Relaxed point defects in MgBeTe2 (I-42d)

Each is one defect in a periodic cell, named by the atoms that it adds and removes. Nearby atoms may have rearranged, and its site needn't be the most stable one. Unless it was free, the lattice is the bulk crystal's, which may come from another functional.

Nb in place of one Mg atom (Be12Mg11NbTe24, charge +3), relaxed in r2SCAN+rVV10:
48
Lattice="3.0645 -9.1936 -5.8421 3.0645 9.1936 -5.8421 9.1936 -3.0645 5.8421" pbc="T T T"
Mg 6.229 -3.066 -8.736
Be 9.24 -0.16 -8.655
Mg 6.032 3.095 -8.737
Te 4.589 -4.812 -7.335
Te 4.619 1.264 -7.275
Te 7.656 -1.281 -7.227
Be 6.176 -6.025 -5.967
Mg 9.153 3.042 -5.862
Mg 9.15 -3.122 -5.782
Be 6.113 -0.002 -5.786
Mg 3.081 3.058 -5.839
Be 12.146 0.061 -5.747
Be 6.226 6.058 -5.723
Te 4.805 -7.769 -4.469
Te 13.606 -4.483 -4.474
Te 4.832 -1.537 -4.356
Te 10.965 -1.535 -4.386
Te 7.387 1.534 -4.37
Te 4.875 4.584 -4.374
Te 7.315 -4.641 -4.341
Mg 3.106 0.084 -2.955
Be 12.124 3.03 -3.019
Mg 9.2 -6.12 -2.948
Be 6.093 -3.054 -2.911
Mg 9.147 -0.014 -2.921
Be 6.146 3.052 -2.917
Mg 9.181 6.032 -2.943
Be 12.21 -2.915 -2.844
Te 7.666 -7.938 -1.5
Te 4.554 -4.328 -1.485
Te 10.74 -4.317 -1.517
Te 7.646 -1.818 -1.469
Te 10.745 1.77 -1.485
Te 10.791 -10.465 -1.41
Te 1.452 -1.764 -1.398
Te 4.615 1.812 -1.436
Te 7.648 4.324 -1.428
Be 9.193 -3.063 -0.053
Be 9.174 2.974 -0.121
Mg 12.248 -6.078 -0.018
Mg 6.18 0.01 -0.011
Te 10.448 -7.624 1.438
Te 7.909 -4.596 1.391
Te 10.465 -1.554 1.42
Te 4.375 -1.525 1.476
Te 7.978 1.555 1.469
Be 9.329 0.047 2.82
Nb 9.195 -3.045 5.788

Nb in place of one Mg atom (Be12Mg11NbTe24, charge +1, atomic moments summing to 1.6 μB), relaxed in r2SCAN+rVV10:
48
Lattice="3.0645 -9.1936 -5.8421 3.0645 9.1936 -5.8421 9.1936 -3.0645 5.8421" pbc="T T T"
Mg 6.169 -3.066 -8.758
Mg 6.093 3.071 -8.757
Be 9.205 -0.043 -8.741
Te 4.597 -4.843 -7.317
Te 7.662 -1.264 -7.287
Te 4.599 1.266 -7.298
Be 6.139 -6.103 -5.89
Mg 9.176 -3.08 -5.828
Be 6.123 0 -5.832
Be 12.218 0.017 -5.806
Mg 9.182 3.057 -5.846
Be 6.157 6.104 -5.802
Te 4.852 -7.679 -4.409
Te 7.367 -4.61 -4.375
Te 13.532 -4.581 -4.399
Te 4.855 -1.533 -4.379
Te 10.98 -1.533 -4.383
Te 7.391 1.532 -4.38
Te 4.869 4.589 -4.382
Mg 9.195 -6.122 -2.934
Be 6.113 -3.065 -2.921
Be 12.244 -3.024 -2.903
Mg 3.08 0.032 -2.94
Mg 9.176 -0.005 -2.922
Be 6.134 3.057 -2.924
Be 12.219 3.055 -2.949
Mg 9.184 6.096 -2.93
Te 10.734 -10.446 -1.457
Te 7.662 -7.928 -1.476
Te 4.581 -4.335 -1.47
Te 10.727 -4.323 -1.477
Te 1.529 -1.8 -1.455
Te 7.652 -1.806 -1.465
Te 4.602 1.804 -1.457
Te 10.727 1.793 -1.472
Te 7.653 4.329 -1.454
Mg 12.253 -6.114 -0.008
Be 9.189 -3.062 -0.018
Mg 6.142 0.002 -0.008
Mg 12.258 0.001 -0.003
Be 9.188 3.041 -0.046
Te 7.924 -4.595 1.442
Te 10.453 -7.651 1.454
Te 4.344 -1.53 1.465
Te 10.455 -1.533 1.45
Te 7.941 1.541 1.458
Be 9.234 0.022 2.887
Nb 9.187 -3.064 5.818

Nb in place of one Mg atom (Be12Mg11NbTe24, charge -1, atomic moments summing to 2.8 μB), relaxed in r2SCAN+rVV10:
48
Lattice="3.0645 -9.1936 -5.8421 3.0645 9.1936 -5.8421 9.1936 -3.0645 5.8421" pbc="T T T"
Nb 6.115 0.007 -11.653
Mg 6.113 -2.981 -8.913
Te 7.647 -1.235 -7.376
Te 4.583 1.251 -7.356
Te 4.652 -4.796 -7.334
Be 6.21 -6.057 -5.878
Mg 9.206 -3.012 -5.913
Be 6.107 -0.008 -5.876
Be 6.183 6.036 -5.853
Mg 3.078 -3.058 -5.841
Te 5.005 -7.628 -4.483
Te 13.387 -4.62 -4.45
Te 7.451 -4.518 -4.407
Te 4.836 -1.495 -4.358
Te 10.974 -1.497 -4.408
Te 7.394 1.521 -4.41
Te 4.857 4.554 -4.401
Mg 3.087 -6.245 -3.072
Be 6.168 -9.178 -2.977
Be 12.205 -3.079 -2.958
Mg 9.187 -6.104 -2.929
Be 6.118 -3.061 -2.932
Mg 9.167 -0.015 -2.921
Be 6.123 3.04 -2.95
Be 12.278 3.045 -2.857
Mg 2.985 -0.021 -2.809
Mg 9.294 6.152 -2.781
Te 7.639 -7.883 -1.466
Te 4.601 -4.405 -1.524
Te 4.621 1.793 -1.47
Te 7.64 4.318 -1.49
Te 10.721 -10.337 -1.378
Te 10.704 -4.319 -1.433
Te 1.562 -1.894 -1.37
Te 7.645 -1.808 -1.438
Te 10.697 1.77 -1.442
Be 9.169 -9.107 0.004
Mg 6.134 -6.102 0.015
Be 9.177 -3.069 0.044
Mg 6.084 -0.041 0.03
Mg 12.245 -0.046 -0.009
Be 9.11 3.016 -0.012
Te 10.466 -7.641 1.48
Te 7.933 -4.603 1.521
Te 4.363 -1.621 1.502
Te 10.442 -1.531 1.513
Te 7.876 1.497 1.464
Be 9.189 0.041 2.966

Nb in place of one Mg atom (Be12Mg11NbTe24, charge -3, atomic moments summing to 2.7 μB), relaxed in r2SCAN+rVV10:
48
Lattice="3.0645 -9.1936 -5.8421 3.0645 9.1936 -5.8421 9.1936 -3.0645 5.8421" pbc="T T T"
Nb 6.111 -0.122 -11.429
Mg 5.443 2.026 -9.667
Mg 6.231 -2.708 -9.116
Te 4.747 -4.712 -7.422
Te 7.694 -1.177 -7.313
Te 4.507 1.234 -7.159
Be 6.215 -6.056 -5.899
Mg 3.136 -3.102 -5.819
Mg 9.221 -2.966 -5.85
Be 6.137 0.007 -5.81
Mg 3.041 3.086 -5.776
Te 5.092 -7.616 -4.466
Te 13.225 -4.594 -4.372
Te 7.471 -4.515 -4.395
Te 7.441 1.562 -4.387
Te 4.897 4.614 -4.416
Te 4.889 -1.515 -4.327
Te 10.996 -1.451 -4.347
Be 6.203 -9.143 -2.986
Be 6.14 3.091 -2.969
Mg 9.183 -6.096 -2.902
Be 6.108 -3.102 -2.868
Mg 3.009 0.007 -2.869
Mg 9.192 0.031 -2.875
Be 12.18 -3.058 -2.84
Te 4.549 -4.446 -1.6
Te 4.647 1.814 -1.507
Te 7.63 4.375 -1.487
Te 10.84 -10.401 -1.374
Te 7.691 -7.9 -1.434
Te 1.581 -1.822 -1.427
Te 7.658 -1.79 -1.421
Te 10.708 1.838 -1.397
Te 10.671 -4.346 -1.348
Mg 6.112 -6.059 -0.07
Be 3.171 -3.136 -0.096
Be 9.277 -9.122 0.002
Mg 6.059 -0.04 0.037
Be 9.046 3.053 0.011
Be 9.146 -3.066 0.084
Te 10.516 -7.651 1.522
Te 7.919 -4.627 1.523
Te 4.38 -1.628 1.513
Te 10.419 -1.499 1.517
Te 7.84 1.5 1.467
Be 9.256 -6.121 2.979
Be 9.196 0.072 2.975
Mg 6.286 -3.023 3.066

Nb in place of one Mg atom (Be12Mg11NbTe24, charge -2, atomic moments summing to 3.1 μB), relaxed in r2SCAN+rVV10:
48
Lattice="3.0645 -9.1936 -5.8421 3.0645 9.1936 -5.8421 9.1936 -3.0645 5.8421" pbc="T T T"
Nb 6.122 -0.016 -11.274
Mg 6.212 -2.731 -9.095
Mg 6.02 2.635 -9.146
Te 4.733 -4.736 -7.419
Te 7.695 -1.2 -7.317
Te 4.535 1.227 -7.262
Be 6.253 -6.031 -5.934
Mg 3.118 -3.09 -5.864
Mg 9.236 -2.979 -5.867
Be 6.126 -0.004 -5.839
Te 5.181 -7.621 -4.47
Te 13.216 -4.62 -4.374
Te 7.479 -4.515 -4.411
Te 4.853 -1.515 -4.354
Te 10.988 -1.46 -4.357
Te 7.419 1.544 -4.407
Te 4.862 4.588 -4.428
Be 6.226 -9.195 -2.962
Be 6.131 3.077 -2.986
Mg 9.188 -6.114 -2.92
Be 6.084 -3.116 -2.927
Be 12.148 -3.068 -2.874
Mg 2.977 -0.026 -2.854
Mg 9.162 0.007 -2.891
Be 12.292 3.071 -2.864
Te 4.503 -4.481 -1.624
Te 4.639 1.796 -1.533
Te 7.623 4.351 -1.5
Te 10.818 -10.427 -1.351
Te 7.702 -7.918 -1.437
Te 10.663 -4.335 -1.375
Te 1.493 -1.795 -1.373
Te 7.617 -1.824 -1.446
Te 10.69 1.808 -1.419
Mg 6.11 -6.098 -0.069
Be 3.087 -3.148 -0.102
Be 9.254 -9.146 0.007
Mg 6.053 -0.046 0.017
Mg 12.226 -0.016 0.024
Be 9.046 3.03 -0.003
Be 9.132 -3.074 0.064
Te 10.492 -7.638 1.487
Te 7.894 -4.627 1.505
Te 4.365 -1.659 1.475
Te 10.412 -1.523 1.502
Te 7.846 1.472 1.462
Be 9.196 0.043 2.99
Mg 6.247 -3.025 3.053

Nb in place of one Mg atom (Be12Mg11NbTe24, atomic moments summing to 2.3 μB), relaxed in r2SCAN+rVV10:
48
Lattice="3.0645 -9.1936 -5.8421 3.0645 9.1936 -5.8421 9.1936 -3.0645 5.8421" pbc="T T T"
Nb 6.131 0.005 -11.499
Mg 6.12 -3.06 -8.816
Te 7.646 -1.245 -7.355
Te 4.603 1.251 -7.36
Te 4.613 -4.832 -7.311
Be 6.206 -6.039 -5.878
Mg 9.209 -3.033 -5.896
Be 6.115 -0.002 -5.864
Mg 3.07 -3.05 -5.838
Be 6.12 6.11 -5.838
Te 4.977 -7.561 -4.418
Te 13.412 -4.69 -4.429
Te 7.438 -4.524 -4.39
Te 4.842 -1.499 -4.367
Te 11.001 -1.527 -4.411
Te 7.395 1.526 -4.408
Te 4.851 4.569 -4.405
Mg 3.082 -6.125 -2.951
Be 6.154 -9.177 -2.937
Mg 9.194 -6.114 -2.936
Be 12.23 -3.085 -2.947
Be 6.123 -3.041 -2.929
Mg 3.019 0.006 -2.861
Mg 9.181 -0.021 -2.947
Be 6.126 3.049 -2.95
Be 12.236 3.053 -2.908
Mg 9.232 6.126 -2.868
Te 7.677 -7.919 -1.461
Te 4.592 -4.323 -1.476
Te 10.717 -4.324 -1.453
Te 7.656 -1.796 -1.454
Te 4.61 1.808 -1.467
Te 10.704 1.768 -1.472
Te 7.646 4.311 -1.483
Te 10.78 -10.46 -1.418
Te 1.479 -1.8 -1.412
Be 9.212 -9.177 0.002
Mg 6.128 -6.12 -0.01
Be 9.184 -3.065 0.01
Mg 6.092 -0.031 0.002
Mg 12.252 -0.032 -0.029
Be 9.114 2.974 -0.038
Te 10.463 -7.647 1.47
Te 7.921 -4.6 1.469
Te 4.327 -1.566 1.484
Te 10.458 -1.533 1.47
Te 7.881 1.478 1.465
Be 9.208 0.007 2.93

Nb in place of one Mg atom (Be12Mg11NbTe24, charge +2, atomic moments summing to 0.9 μB), relaxed in r2SCAN+rVV10:
48
Lattice="3.0645 -9.1936 -5.8421 3.0645 9.1936 -5.8421 9.1936 -3.0645 5.8421" pbc="T T T"
Mg 6.193 -3.058 -8.758
Be 9.218 -0.097 -8.694
Mg 6.074 3.077 -8.745
Te 4.593 -4.825 -7.334
Te 7.651 -1.27 -7.261
Te 4.612 1.261 -7.291
Be 6.155 -6.076 -5.933
Mg 9.165 -3.097 -5.814
Be 6.116 -0.001 -5.807
Be 12.191 0.046 -5.766
Mg 3.07 3.057 -5.846
Mg 9.173 3.052 -5.85
Be 6.181 6.082 -5.756
Te 4.846 -7.701 -4.468
Te 13.553 -4.552 -4.473
Te 7.343 -4.621 -4.368
Te 4.84 -1.534 -4.364
Te 10.973 -1.533 -4.382
Te 7.391 1.534 -4.379
Te 4.866 4.58 -4.378
Be 12.175 3.049 -2.973
Mg 9.192 -6.12 -2.949
Be 6.103 -3.064 -2.918
Be 12.232 -2.972 -2.879
Mg 9.157 -0.012 -2.921
Mg 3.087 0.057 -2.945
Be 6.136 3.051 -2.926
Mg 9.19 6.065 -2.931
Te 7.664 -7.931 -1.486
Te 4.57 -4.333 -1.471
Te 10.738 -4.325 -1.504
Te 7.648 -1.816 -1.466
Te 4.611 1.803 -1.453
Te 10.735 1.78 -1.481
Te 7.646 4.325 -1.452
Te 10.752 -10.449 -1.401
Te 1.508 -1.78 -1.389
Be 9.179 3.017 -0.085
Mg 12.254 -6.097 -0.014
Be 9.195 -3.065 -0.04
Mg 6.154 0 -0.01
Te 7.926 -4.593 1.423
Te 10.457 -1.547 1.437
Te 10.459 -7.63 1.462
Te 4.357 -1.529 1.484
Te 7.952 1.541 1.46
Be 9.28 0.035 2.85
Nb 9.19 -3.05 5.812

Nb in place of one Mg atom (Be12Mg11NbTe24, charge +3), loosely relaxed in HSE06:
48
Lattice="3.0645 -9.1936 -5.8421 3.0645 9.1936 -5.8421 9.1936 -3.0645 5.8421" pbc="T T T"
Mg 6.24 -3.068 -8.734
Mg 6.02 3.101 -8.729
Be 9.243 -0.169 -8.647
Te 4.587 -4.817 -7.337
Te 4.62 1.259 -7.268
Te 7.655 -1.274 -7.221
Be 6.178 -6.02 -5.976
Mg 9.154 3.039 -5.863
Mg 9.151 -3.125 -5.782
Be 6.113 -0.002 -5.784
Mg 3.082 3.06 -5.838
Be 12.144 0.06 -5.738
Be 6.231 6.057 -5.718
Te 4.811 -7.781 -4.479
Te 13.595 -4.469 -4.484
Te 4.842 -1.535 -4.355
Te 10.972 -1.537 -4.383
Te 7.378 1.533 -4.371
Te 4.889 4.582 -4.374
Te 7.304 -4.644 -4.341
Mg 3.11 0.096 -2.964
Be 12.113 3.032 -3.024
Mg 9.199 -6.119 -2.949
Be 6.092 -3.055 -2.913
Mg 9.142 -0.017 -2.92
Be 6.147 3.049 -2.919
Mg 9.178 6.021 -2.946
Be 12.208 -2.907 -2.835
Te 7.672 -7.952 -1.5
Te 4.554 -4.319 -1.484
Te 10.739 -4.307 -1.518
Te 7.642 -1.827 -1.471
Te 10.745 1.775 -1.487
Te 10.806 -10.46 -1.397
Te 1.44 -1.768 -1.388
Te 4.616 1.822 -1.438
Te 7.647 4.31 -1.428
Be 9.191 -3.062 -0.059
Be 9.172 2.967 -0.128
Mg 12.248 -6.073 -0.018
Mg 6.181 0.012 -0.014
Te 10.437 -7.619 1.44
Te 7.917 -4.594 1.384
Te 10.455 -1.553 1.413
Te 4.369 -1.523 1.479
Te 7.988 1.555 1.471
Be 9.337 0.048 2.814
Nb 9.194 -3.046 5.791

Nb in place of one Mg atom (Be12Mg11NbTe24, charge +2, atomic moments summing to 0.8 μB), relaxed in HSE06:
48
Lattice="3.0645 -9.1936 -5.8421 3.0645 9.1936 -5.8421 9.1936 -3.0645 5.8421" pbc="T T T"
Mg 6.203 -3.064 -8.755
Be 9.219 -0.099 -8.691
Mg 6.063 3.085 -8.735
Te 4.591 -4.83 -7.337
Te 7.652 -1.263 -7.259
Te 4.611 1.255 -7.286
Be 6.15 -6.079 -5.937
Mg 9.166 -3.1 -5.812
Be 6.117 -0.002 -5.808
Be 12.192 0.04 -5.763
Mg 3.071 3.059 -5.846
Mg 9.173 3.051 -5.847
Be 6.18 6.088 -5.755
Te 4.847 -7.708 -4.473
Te 13.544 -4.545 -4.477
Te 7.331 -4.628 -4.368
Te 4.852 -1.536 -4.364
Te 10.98 -1.533 -4.378
Te 7.382 1.531 -4.378
Te 4.878 4.578 -4.379
Mg 3.094 0.064 -2.955
Be 12.166 3.052 -2.977
Mg 9.192 -6.119 -2.948
Be 6.105 -3.066 -2.919
Be 12.233 -2.968 -2.875
Mg 9.154 -0.014 -2.92
Be 6.138 3.049 -2.928
Mg 9.184 6.057 -2.934
Te 7.669 -7.941 -1.484
Te 4.569 -4.321 -1.469
Te 10.739 -4.316 -1.503
Te 7.646 -1.825 -1.467
Te 4.611 1.814 -1.455
Te 10.733 1.786 -1.484
Te 7.646 4.312 -1.451
Te 10.765 -10.445 -1.391
Te 1.499 -1.785 -1.386
Be 9.183 3.017 -0.088
Mg 12.254 -6.095 -0.012
Be 9.194 -3.064 -0.044
Mg 6.156 0.003 -0.014
Te 7.932 -4.588 1.419
Te 10.45 -1.547 1.432
Te 10.446 -7.627 1.462
Te 4.351 -1.526 1.486
Te 7.962 1.544 1.46
Be 9.286 0.035 2.845
Nb 9.19 -3.053 5.816

Nb in place of one Mg atom (Be12Mg11NbTe24, charge +1, atomic moments summing to 1.6 μB), loosely relaxed in HSE06:
48
Lattice="3.0645 -9.1936 -5.8421 3.0645 9.1936 -5.8421 9.1936 -3.0645 5.8421" pbc="T T T"
Mg 6.169 -3.069 -8.755
Mg 6.09 3.075 -8.754
Be 9.2 -0.041 -8.743
Te 4.592 -4.851 -7.316
Te 7.661 -1.256 -7.287
Te 4.599 1.26 -7.296
Be 6.134 -6.107 -5.891
Mg 9.179 -3.08 -5.829
Be 6.123 0.001 -5.834
Be 12.223 0.014 -5.809
Mg 3.066 3.065 -5.843
Mg 9.182 3.056 -5.844
Be 6.153 6.11 -5.807
Te 4.852 -7.687 -4.417
Te 7.356 -4.613 -4.376
Te 13.529 -4.573 -4.407
Te 4.864 -1.533 -4.381
Te 10.992 -1.533 -4.383
Te 7.382 1.53 -4.378
Te 4.879 4.592 -4.384
Mg 9.193 -6.121 -2.933
Be 6.115 -3.064 -2.924
Be 12.248 -3.024 -2.906
Mg 3.082 0.034 -2.944
Mg 9.175 -0.007 -2.922
Be 6.133 3.059 -2.926
Be 12.217 3.06 -2.945
Mg 9.18 6.093 -2.934
Te 7.664 -7.941 -1.477
Te 4.581 -4.323 -1.47
Te 10.732 -4.318 -1.48
Te 7.653 -1.817 -1.464
Te 4.602 1.814 -1.457
Te 10.729 1.798 -1.473
Te 7.654 4.317 -1.454
Te 10.743 -10.449 -1.447
Te 1.516 -1.796 -1.445
Mg 12.253 -6.113 -0.006
Be 9.192 -3.065 -0.022
Mg 6.144 0.004 -0.008
Be 9.193 3.043 -0.046
Te 7.933 -4.593 1.441
Te 10.446 -1.534 1.448
Te 10.44 -7.648 1.457
Te 4.333 -1.53 1.467
Te 7.955 1.544 1.462
Be 9.232 0.017 2.889
Nb 9.188 -3.064 5.822

Nb in place of one Mg atom (Be12Mg11NbTe24, atomic moments summing to 2.3 μB), relaxed in HSE06:
48
Lattice="3.0645 -9.1936 -5.8421 3.0645 9.1936 -5.8421 9.1936 -3.0645 5.8421" pbc="T T T"
Nb 6.134 0.003 -11.49
Mg 6.117 -3.065 -8.813
Te 7.647 -1.238 -7.355
Te 4.601 1.244 -7.362
Te 4.606 -4.838 -7.311
Be 6.198 -6.044 -5.882
Mg 9.21 -3.034 -5.899
Be 6.113 -0.003 -5.87
Mg 3.069 -3.049 -5.836
Be 6.116 6.116 -5.84
Te 4.981 -7.565 -4.421
Te 13.408 -4.686 -4.432
Te 7.422 -4.53 -4.395
Te 4.855 -1.501 -4.37
Te 11.007 -1.528 -4.408
Te 7.384 1.523 -4.413
Te 4.861 4.569 -4.409
Be 6.125 3.047 -2.954
Be 6.153 -9.173 -2.938
Mg 3.085 -6.119 -2.945
Mg 9.192 -6.112 -2.936
Be 12.231 -3.088 -2.95
Be 6.127 -3.04 -2.93
Mg 3.018 0.005 -2.865
Mg 9.18 -0.019 -2.947
Be 12.237 3.06 -2.904
Mg 9.231 6.127 -2.866
Te 7.682 -7.93 -1.463
Te 4.595 -4.308 -1.473
Te 10.72 -4.318 -1.456
Te 7.658 -1.803 -1.454
Te 4.608 1.816 -1.469
Te 10.705 1.776 -1.474
Te 7.646 4.298 -1.485
Te 10.788 -10.459 -1.402
Te 1.472 -1.799 -1.401
Be 9.215 -9.18 0.003
Mg 6.131 -6.121 -0.009
Be 9.186 -3.068 0.006
Mg 6.094 -0.027 0.002
Mg 12.251 -0.034 -0.031
Be 9.119 2.976 -0.038
Te 10.453 -7.646 1.475
Te 7.931 -4.597 1.468
Te 4.318 -1.562 1.485
Te 10.447 -1.536 1.467
Te 7.897 1.484 1.471
Be 9.206 -0.001 2.934

Nb in place of one Mg atom (Be12Mg11NbTe24, charge -1, atomic moments summing to 2.7 μB), relaxed in HSE06:
48
Lattice="3.0645 -9.1936 -5.8421 3.0645 9.1936 -5.8421 9.1936 -3.0645 5.8421" pbc="T T T"
Nb 6.124 0.002 -11.655
Mg 6.111 -2.982 -8.912
Te 7.645 -1.225 -7.374
Te 4.582 1.243 -7.355
Te 4.647 -4.808 -7.333
Be 6.198 -6.067 -5.877
Mg 9.206 -3.011 -5.913
Be 6.107 -0.007 -5.876
Be 6.179 6.042 -5.858
Mg 3.078 -3.058 -5.84
Te 5 -7.635 -4.481
Te 13.387 -4.615 -4.451
Te 7.433 -4.525 -4.412
Te 4.847 -1.496 -4.358
Te 10.987 -1.499 -4.407
Te 7.385 1.519 -4.406
Te 4.868 4.557 -4.404
Mg 3.088 -6.239 -3.065
Be 6.162 -9.174 -2.977
Be 12.209 -3.081 -2.96
Be 6.123 3.042 -2.95
Mg 9.185 -6.101 -2.929
Be 6.123 -3.061 -2.933
Mg 9.172 -0.015 -2.92
Be 12.283 3.047 -2.859
Mg 2.982 -0.022 -2.808
Mg 9.29 6.155 -2.787
Te 7.643 -7.892 -1.468
Te 4.606 -4.391 -1.521
Te 4.62 1.803 -1.47
Te 7.643 4.308 -1.49
Te 10.727 -10.34 -1.374
Te 10.708 -4.311 -1.435
Te 1.554 -1.896 -1.365
Te 7.646 -1.817 -1.436
Te 10.7 1.784 -1.443
Be 9.173 -9.114 -0.002
Mg 6.136 -6.106 0.015
Be 9.179 -3.072 0.041
Mg 6.085 -0.038 0.033
Mg 12.243 -0.045 -0.008
Be 9.116 3.021 -0.009
Te 10.455 -7.645 1.478
Te 7.944 -4.604 1.519
Te 4.346 -1.615 1.5
Te 10.43 -1.532 1.51
Te 7.889 1.505 1.47
Be 9.184 0.037 2.967

Nb in place of one Mg atom (Be12Mg11NbTe24, charge -2, atomic moments summing to 3 μB), loosely relaxed in HSE06:
48
Lattice="3.0645 -9.1936 -5.8421 3.0645 9.1936 -5.8421 9.1936 -3.0645 5.8421" pbc="T T T"
Nb 6.132 -0.017 -11.28
Mg 6.008 2.621 -9.153
Mg 6.226 -2.71 -9.111
Te 4.725 -4.742 -7.426
Te 7.698 -1.183 -7.314
Te 4.53 1.215 -7.257
Be 6.238 -6.037 -5.94
Mg 3.119 -3.091 -5.866
Mg 9.235 -2.976 -5.864
Be 6.124 -0.004 -5.838
Te 5.17 -7.631 -4.482
Te 13.221 -4.606 -4.386
Te 7.462 -4.526 -4.418
Te 4.863 -1.518 -4.353
Te 11 -1.463 -4.351
Te 7.407 1.544 -4.407
Te 4.871 4.588 -4.431
Be 6.221 -9.187 -2.967
Be 6.13 3.078 -2.989
Mg 9.185 -6.113 -2.922
Be 6.093 -3.114 -2.93
Be 12.151 -3.073 -2.876
Mg 2.974 -0.031 -2.851
Mg 9.164 0.008 -2.895
Be 12.293 3.077 -2.86
Te 4.511 -4.464 -1.622
Te 4.637 1.809 -1.533
Te 7.623 4.337 -1.499
Te 7.714 -7.933 -1.441
Te 10.662 -4.329 -1.379
Te 1.478 -1.793 -1.353
Te 7.62 -1.827 -1.444
Te 10.691 1.817 -1.418
Te 10.836 -10.434 -1.325
Mg 6.113 -6.103 -0.073
Be 3.083 -3.144 -0.104
Be 9.261 -9.154 0.012
Mg 6.053 -0.043 0.018
Mg 12.224 -0.017 0.028
Be 9.05 3.033 0.002
Be 9.134 -3.076 0.06
Te 10.483 -7.637 1.49
Te 7.904 -4.625 1.503
Te 4.35 -1.652 1.475
Te 10.403 -1.528 1.502
Te 7.858 1.475 1.471
Be 9.194 0.03 2.995
Mg 6.245 -3.017 3.051

Nb in place of one Mg atom (Be12Mg11NbTe24, charge -3, atomic moments summing to 2.6 μB), loosely relaxed in HSE06:
48
Lattice="3.0645 -9.1936 -5.8421 3.0645 9.1936 -5.8421 9.1936 -3.0645 5.8421" pbc="T T T"
Nb 6.134 -0.119 -11.406
Mg 5.433 2.02 -9.656
Mg 6.241 -2.684 -9.135
Te 4.736 -4.724 -7.426
Te 7.699 -1.163 -7.311
Te 4.486 1.208 -7.137
Be 6.209 -6.062 -5.909
Mg 3.134 -3.099 -5.821
Mg 9.22 -2.966 -5.845
Be 6.135 0.001 -5.806
Mg 3.037 3.084 -5.766
Te 5.101 -7.637 -4.489
Te 13.228 -4.576 -4.388
Te 7.453 -4.526 -4.399
Te 7.429 1.561 -4.387
Te 4.906 4.618 -4.421
Te 4.897 -1.519 -4.323
Te 11.012 -1.455 -4.344
Be 6.203 -9.139 -2.989
Be 6.139 3.093 -2.974
Mg 9.181 -6.096 -2.906
Be 6.12 -3.097 -2.87
Mg 3.006 0.004 -2.875
Mg 9.196 0.032 -2.88
Be 12.179 -3.063 -2.844
Te 4.565 -4.418 -1.589
Te 4.647 1.824 -1.515
Te 7.633 4.362 -1.488
Te 7.7 -7.911 -1.44
Te 10.667 -4.339 -1.356
Te 1.564 -1.817 -1.412
Te 7.663 -1.794 -1.418
Te 10.71 1.849 -1.396
Te 10.853 -10.42 -1.349
Mg 6.118 -6.061 -0.07
Be 3.163 -3.127 -0.099
Be 9.281 -9.131 0.001
Mg 6.058 -0.038 0.04
Be 9.051 3.057 0.017
Be 9.149 -3.069 0.081
Te 10.496 -7.641 1.512
Te 7.928 -4.621 1.524
Te 4.362 -1.622 1.51
Te 10.404 -1.503 1.517
Te 7.857 1.499 1.475
Be 9.255 -6.112 2.98
Be 9.189 0.053 2.985
Mg 6.278 -3.014 3.054
